Relaxed point defects in Hf2NbC2 (C2/c)

Each is one defect in a periodic cell, named by the atoms that it adds and removes. Nearby atoms may have rearranged, and its site needn't be the most stable one. Unless it was free, the lattice is the bulk crystal's, which may come from another functional.

One interstitial Zn atom (C28Hf28Nb14Zn), relaxed in r2SCAN with the lattice free:
71
Lattice="-0.0022 -9.8975 0.0134 -0.6872 4.9343 10.5669 -10.7724 19.7711 15.8233" pbc="T T T"
Nb -0.436 -5.544 1.326
Hf -0.456 -2.458 1.349
Hf -0.442 0.699 1.313
Hf -1.257 2.447 3.935
Nb -1.279 -4.365 3.972
Hf -1.271 -0.71 3.971
C -0.358 -5.784 5.299
C -3.113 -0.814 5.267
C -3.056 5.754 5.267
Hf -2.154 -2.461 6.605
Hf -2.156 0.724 6.607
Nb -2.142 4.332 6.602
C -1.227 -4.129 7.941
C -1.175 -0.846 7.923
C -4.006 0.837 7.947
C -3.937 4.064 7.936
Hf -3.032 -0.749 9.236
Nb -3.023 5.53 9.24
Hf -5.819 7.377 9.231
Nb -5.812 10.478 9.229
Hf -3.021 2.435 9.258
Hf -5.811 4.19 9.255
C -4.824 5.772 10.549
C -4.884 9.039 10.545
C -2.044 0.809 10.565
C -2.096 4.09 10.568
Hf -3.892 0.686 11.869
Nb -3.898 4.343 11.866
Hf -6.676 5.672 11.865
Hf -3.887 7.428 11.87
Nb -6.673 9.281 11.878
Hf -6.667 12.382 11.877
C -2.906 -0.86 13.21
C -5.67 4.125 13.183
C -2.964 5.764 13.209
C -8.481 9.025 13.174
C -5.721 10.69 13.178
C -8.548 15.695 13.171
Hf -4.572 2.431 14.398
Nb -4.75 5.546 14.516
Hf -7.543 7.387 14.516
Hf -4.752 9.139 14.52
Nb -7.558 10.44 14.512
Hf -7.581 14.187 14.454
C -6.561 5.771 15.833
Zn -6.586 12.347 15.837
C -9.429 14.005 15.84
C -6.613 9.025 15.854
C -9.374 10.676 15.853
Nb -5.617 4.356 17.175
Hf -5.631 7.409 17.171
Nb -8.425 9.25 17.172
Hf -5.591 10.506 17.22
Hf -8.421 15.555 17.155
Hf -8.603 12.365 17.29
C -7.504 10.671 18.505
C -7.451 14.003 18.497
C -10.269 15.656 18.477
C -10.208 18.93 18.465
Nb -9.276 10.453 19.822
Hf -9.282 14.11 19.819
Hf -9.286 17.266 19.804
C -8.351 9.024 21.139
C -8.288 15.655 21.13
C -11.077 20.604 21.106
Hf -10.154 12.361 22.43
Nb -10.15 19.163 22.435
Hf -10.142 15.545 22.452
Hf -11.019 14.072 25.081
Hf -11.02 17.258 25.083
Nb -11.031 20.361 25.073
